Relaxed point defects in LiSiSe2 (P-1)

Each is one defect in a periodic cell, named by the atoms that it adds and removes. Nearby atoms may have rearranged, and its site needn't be the most stable one. Unless it was free, the lattice is the bulk crystal's, which may come from another functional.

One interstitial Se atom (Li18Se37Si18, charge +3, atomic moments summing to 0.6 μB), relaxed in r2SCAN:
73
Lattice="9.5159 6.6594 -0.017 11.0399 -6.6747 -0.0045 5.7411 -0.6964 -12.262" pbc="T T T"
Se 20.294 -2.053 -12.176
Se 16.37 4.329 -12.17
Se 11.487 0.895 -12.09
Li 22.807 -0.786 -11.985
Li 13.985 2.464 -11.972
Li 9.14 -0.72 -11.758
Se 17.722 0.939 -11.828
Li 18.091 -4.057 -11.665
Li 11.636 -3.988 -11.562
Si 12.126 -0.987 -10.867
Si 14.909 5.613 -10.868
Si 18.793 -0.871 -10.823
Se 13.152 4.43 -10.274
Se 10.459 -2.241 -10.126
Se 17.192 -2.218 -10.114
Se 15.257 1.022 -10.05
Se 22.158 0.963 -10.055
Se 8.443 1.026 -9.977
Si 13.534 -0.149 -9.263
Si 20.31 -0.047 -9.285
Si 6.701 -0.127 -9.189
Li 11.808 -3.69 -8.267
Li 18.619 -3.638 -8.322
Li 14.455 2.981 -8.336
Se 20.968 -2.035 -8.183
Se 16.328 -5.332 -8.074
Se 14.158 -2.101 -8.104
Li 23.431 -0.404 -8.092
Se 12.142 1.312 -8.07
Li 16.599 -0.408 -8.025
Se 19.011 1.405 -7.994
Se 7.269 -2.058 -7.937
Li 9.778 -0.37 -7.948
Si 19.839 -1.477 -6.255
Se 13.376 4.536 -6.27
Se 12.843 -5.27 -6.178
Se 10.81 -2.106 -6.177
Se 17.711 -2.104 -6.218
Si 12.96 -1.533 -6.217
Si 13.296 0.711 -6.164
Se 15.43 1.361 -6.167
Si 5.971 -1.438 -6.115
Si 6.43 0.799 -6.135
Si 20.228 0.767 -6.14
Se 8.586 1.295 -6.07
Li 2.645 -0.486 -4.707
Li 16.442 -0.499 -4.602
Se 14.133 -2.135 -4.309
Li 9.808 -0.39 -4.284
Se 5.209 1.609 -4.348
Li 14.328 2.862 -4.347
Se 9.97 4.526 -4.346
Li 11.782 -3.59 -4.182
Se 12.115 1.267 -4.247
Se 19.178 1.327 -4.162
Li 7.68 2.917 -4.12
Se 6.831 -2.017 -4.003
Si 19.743 -0.677 -3.084
Si 12.825 -0.653 -3.05
Si 5.747 -0.204 -3.046
Se 16.449 0.82 -2.307
Se 11.114 -1.783 -2.192
Se 17.958 -1.737 -2.212
Se 3.7 -0.99 -2.221
Se 13.548 -5.565 -2.004
Se 8.866 1.685 -1.986
Si 14.432 0.194 -1.599
Si 11.592 -6.628 -1.343
Si 7.126 0.515 -1.342
Se 13.81 2.301 -0.977
Se 7.708 -1.42 -0.166
Li 10.167 -0.198 -0.231
Se 10.319 -5.21 -0.074

Li in place of one Se atom (Li19Se35Si18, charge -2, atomic moments summing to 0.5 μB), loosely relaxed in r2SCAN:
72
Lattice="9.5159 6.6594 -0.017 11.0399 -6.6747 -0.0045 5.7411 -0.6964 -12.262" pbc="T T T"
Se 15.783 -5.831 -12.167
Se 13.627 -2.193 -12.235
Li 9.237 -0.677 -12.217
Li 22.847 -0.664 -12.187
Se 16.297 4.542 -12.192
Se 11.668 0.805 -12.148
Li 13.913 2.604 -12.148
Si 18.922 -0.907 -11.025
Si 14.861 5.725 -10.794
Si 12.278 -0.982 -10.739
Se 17.247 -2.203 -10.389
Se 22.007 1.121 -10.269
Se 10.498 -2.199 -10.217
Se 15.327 0.969 -10.22
Se 8.453 1.091 -10.068
Se 13.164 4.475 -10.135
Si 20.292 -0.02 -9.413
Si 6.742 -0.016 -9.181
Si 13.753 -0.21 -9.108
Li 18.494 -3.529 -8.589
Se 20.943 -1.984 -8.428
Li 11.768 -3.721 -8.306
Li 9.991 -0.436 -8.267
Li 14.641 3.086 -8.342
Se 14.24 -2.355 -8.113
Se 7.41 -1.933 -7.995
Li 23.365 -0.562 -8.001
Li 16.624 -0.374 -7.975
Se 18.984 1.243 -7.956
Se 16.537 -5.264 -7.882
Se 11.336 1.816 -7.672
Si 13.145 0.664 -7.013
Se 15.232 1.386 -6.367
Si 12.937 -1.511 -6.337
Se 10.805 -2.185 -6.222
Si 19.933 -1.876 -6.207
Se 12.775 -5.461 -6.138
Se 17.675 -2.185 -6.105
Si 6.259 -1.212 -6.089
Si 20.198 0.428 -6.129
Se 13.65 4.735 -6.126
Si 6.89 1.009 -5.94
Li 9.77 2.007 -5.665
Se 14.096 -2.021 -4.386
Li 16.407 -0.22 -4.442
Se 11.957 1.144 -4.271
Se 18.983 1.132 -4.267
Se 7.316 -2.041 -4.167
Li 2.858 -0.391 -4.23
Li 14.248 2.758 -4.243
Li 11.874 -3.773 -4.077
Se 5.309 1.286 -4.147
Se 10.003 4.564 -3.963
Li 9.755 -0.614 -3.889
Li 7.281 3.081 -3.654
Si 12.688 -0.636 -3.111
Si 19.626 -0.674 -2.898
Si 5.889 -0.647 -2.942
Se 15.769 1.539 -2.26
Se 8.923 1.465 -2.163
Se 11.092 -1.879 -2.13
Se 4.157 -1.744 -2.099
Se 13.188 -5.126 -2.02
Se 17.888 -1.707 -1.955
Si 14.09 0.304 -1.549
Si 11.474 -6.324 -1.32
Si 7.251 0.274 -1.342
Se 12.607 1.514 -0.216
Li 5.511 -3.292 -0.095
Li 12.399 -3.27 -0.088
Se 14.702 -1.403 -0.069
Li 10.234 0.009 -0.097

Se in place of one Li atom (Li17Se37Si18, charge +2, atomic moments summing to 0.7 μB), relaxed in r2SCAN:
72
Lattice="9.5159 6.6594 -0.017 11.0399 -6.6747 -0.0045 5.7411 -0.6964 -12.262" pbc="T T T"
Se 18.114 -4.038 -12.27
Se 11.634 0.812 -12.268
Se 16.274 4.407 -12.251
Li 11.288 -4.019 -12.186
Se 20.562 -2.075 -12.21
Si 12.179 -0.97 -10.864
Si 19.017 -0.907 -10.917
Si 14.739 5.564 -10.931
Se 17.316 -2.295 -10.404
Se 8.256 1.102 -10.351
Se 13.056 4.317 -10.298
Se 10.42 -2.119 -10.176
Se 22.094 1.03 -10.12
Se 15.367 0.927 -10.003
Si 6.562 -0.051 -9.348
Si 13.573 -0.134 -9.217
Si 20.352 -0.037 -9.248
Li 11.776 -3.637 -8.351
Li 14.434 2.946 -8.364
Li 18.61 -3.619 -8.328
Se 7.34 -1.936 -8.164
Se 16.307 -5.26 -8.097
Se 20.983 -2.019 -8.133
Se 14.125 -2.099 -8.023
Li 23.406 -0.374 -8.047
Se 12.187 1.297 -7.975
Se 19.039 1.424 -7.984
Li 9.833 -0.565 -7.843
Li 16.564 -0.157 -7.779
Se 8.608 1.416 -6.304
Se 13.526 4.562 -6.309
Se 17.658 -2.049 -6.232
Si 19.804 -1.478 -6.216
Si 6.124 -1.425 -6.244
Si 6.463 0.824 -6.183
Se 12.832 -5.329 -6.05
Si 12.985 -1.528 -6.096
Si 20.202 0.76 -6.084
Se 10.84 -2.119 -5.974
Si 13.323 0.722 -6.035
Se 15.437 1.393 -5.986
Li 2.885 -0.545 -4.499
Li 9.616 -0.139 -4.435
Se 7.261 -2.001 -4.305
Li 16.596 -0.343 -4.251
Se 5.322 1.396 -4.256
Se 9.927 4.532 -4.312
Se 14.18 -2.117 -4.185
Se 19.023 1.299 -4.167
Se 12.107 1.233 -4.115
Li 11.876 -3.756 -3.95
Li 7.672 2.935 -3.929
Li 14.529 3.009 -3.932
Si 19.653 -0.683 -3.052
Si 5.876 -0.569 -3.062
Si 12.884 -0.652 -2.93
Se 4.083 -1.63 -2.275
Se 17.911 -1.749 -2.181
Se 9.028 1.417 -2.103
Se 15.907 1.638 -1.999
Se 13.172 -5.083 -1.878
Se 11.19 -1.805 -1.928
Si 11.471 -6.472 -1.366
Si 7.269 0.268 -1.414
Si 14.223 0.393 -1.365
Se 9.925 -5.303 -0.075
Li 8.161 3.317 -0.095
Se 7.815 -1.514 -0.011
Li 3.491 -0.071 -0.01
Li 17.131 -0.012 -0.018
Li 10.218 0.064 -0.01
Se 12.69 1.549 -0.043

One interstitial Li atom (Li37Se72Si36, charge +1), relaxed in r2SCAN:
145
Lattice="3.7748 7.3558 12.245 -8.376 13.3392 -0.0053 -8.4051 -5.9681 12.2718" pbc="T T T"
Si -4.637 6.361 1.371
Si -8.829 13.025 1.382
Si -3.253 7.283 2.976
Si -7.447 13.95 2.987
Li -5.002 3.695 3.897
Li -9.155 10.393 3.893
Se -0.432 2.05 4.249
Se -2.628 5.332 4.174
Li -6.994 6.994 4.246
Se -4.609 8.728 4.228
Se -6.817 11.997 4.182
Li -2.871 0.308 4.275
Se -5.947 5.288 6.093
Se 0.866 5.284 6.139
Si -3.812 5.89 6.083
Se -8.145 8.728 6.148
Se -1.318 8.739 6.147
Se -10.131 11.951 6.11
Si -7.999 12.556 6.094
Si -6.12 1.479 6.175
Se -3.984 2.07 6.163
Si -3.452 8.135 6.158
Si -10.282 8.162 6.178
Si -7.643 14.802 6.168
Se -5.51 15.408 6.155
Se -5.336 -1.353 8.044
Li -2.883 0.364 8.005
Se -9.568 5.281 8.013
Se -2.652 5.296 8.008
Li -7.046 7.02 7.99
Li -0.245 7.044 8.015
Se -6.831 11.965 8.016
Li -4.413 13.702 7.988
Se -7.305 2.049 8.084
Se -0.452 2.013 8.086
Se -11.478 8.726 8.075
Se -4.634 8.688 8.07
Li -4.909 3.653 8.355
Li -9.094 10.336 8.354
Li -2.261 10.316 8.352
Li -6.475 16.989 8.368
Si -6.681 0.102 9.292
Si -4.009 6.734 9.26
Si -10.894 6.758 9.273
Si -8.195 13.4 9.267
Se -8.418 -0.99 10.138
Se -5.747 5.623 10.086
Se 1.079 5.632 10.117
Se -12.638 5.674 10.105
Se -9.927 12.293 10.101
Se -3.096 12.308 10.075
Se -10.461 2.255 10.23
Se -7.775 8.877 10.215
Se -0.935 8.902 10.237
Se -5.125 15.592 10.241
Se -3.571 2.237 10.26
Se -14.65 8.92 10.262
Si -5.287 1.013 10.896
Si -9.484 7.655 10.87
Si -2.631 7.652 10.873
Si -6.814 14.334 10.867
Li -8.545 10.639 12.149
Li -4.388 4.038 12.221
Se -8.932 5.843 12.236
Se -2.045 5.856 12.25
Li -6.475 7.273 12.195
Se -6.216 12.54 12.248
Li -10.693 13.996 12.221
Li -3.821 14.023 12.229
Se -1.44 15.514 12.235
Li -5.945 17.376 12.244
Li -7.084 -2.633 12.289
Se -11.579 -0.78 12.262
Se -4.72 -0.792 12.274
Li -9.174 0.715 12.275
Se -6.739 2.195 12.282
Li -11.281 4.013 12.264
Se -15.769 5.884 12.273
Li -13.376 7.376 12.281
Li 0.344 7.356 12.262
Se -10.938 8.835 12.254
Se -4.108 8.809 12.254
Se 2.748 8.845 12.263
Li -1.749 10.677 12.254
Se -8.308 15.473 12.259
Si -6.178 0.39 13.646
Si -10.387 7.023 13.615
Si -3.511 7.021 13.63
Si -7.684 13.697 13.619
Se -9.339 12.322 14.152
Se -7.886 -0.835 14.297
Se -12.095 5.806 14.272
Se -5.201 5.755 14.264
Se 1.629 5.796 14.277
Se -7.215 8.964 14.346
Se -2.564 12.476 14.254
Se -9.922 2.415 14.413
Se -14.114 9.082 14.431
Se -0.403 9.058 14.418
Se -4.588 15.736 14.392
Se -2.994 2.351 14.482
Si -8.974 7.919 15.21
Si -2.145 7.961 15.242
Si -6.321 14.646 15.227
Si -4.787 1.301 15.257
Li -7.533 10.821 16.039
Li -6.621 -2.296 16.178
Li -10.75 4.38 16.157
Li -3.912 4.422 16.188
Li -10.266 11.89 16.4
Li -8.626 1.015 16.531
Se -6.145 2.74 16.502
Se -8.357 6.01 16.451
Se -1.537 6.01 16.455
Li -5.897 7.592 16.477
Li -12.838 7.653 16.526
Se -10.39 9.326 16.478
Se -3.506 9.408 16.486
Se -12.689 12.641 16.454
Se -5.683 12.705 16.452
Se -7.644 16.127 16.48
Li -10.038 14.915 16.681
Si -6.898 13.277 18.333
Si -5.408 -0.094 18.419
Se -11.687 5.977 18.362
Se -4.857 6.005 18.373
Si -9.554 6.57 18.358
Si -2.716 6.592 18.361
Si -9.202 8.818 18.424
Se -7.082 9.472 18.364
Se -9.08 12.786 18.379
Si -5.032 2.153 18.455
Se -2.914 2.822 18.525
Se -8.383 6.016 20.281
Li -5.94 7.763 20.261
Se -10.384 9.401 20.318
Se -12.597 12.661 20.312
Se -6.224 2.715 20.351
Li -10.186 14.498 20.366
Li -8.044 11.025 20.642
Li -3.861 4.397 20.67
Si -9.764 7.443 21.529
Si -5.591 0.768 21.562
Si -8.382 8.37 23.132
Si -4.201 1.697 23.156
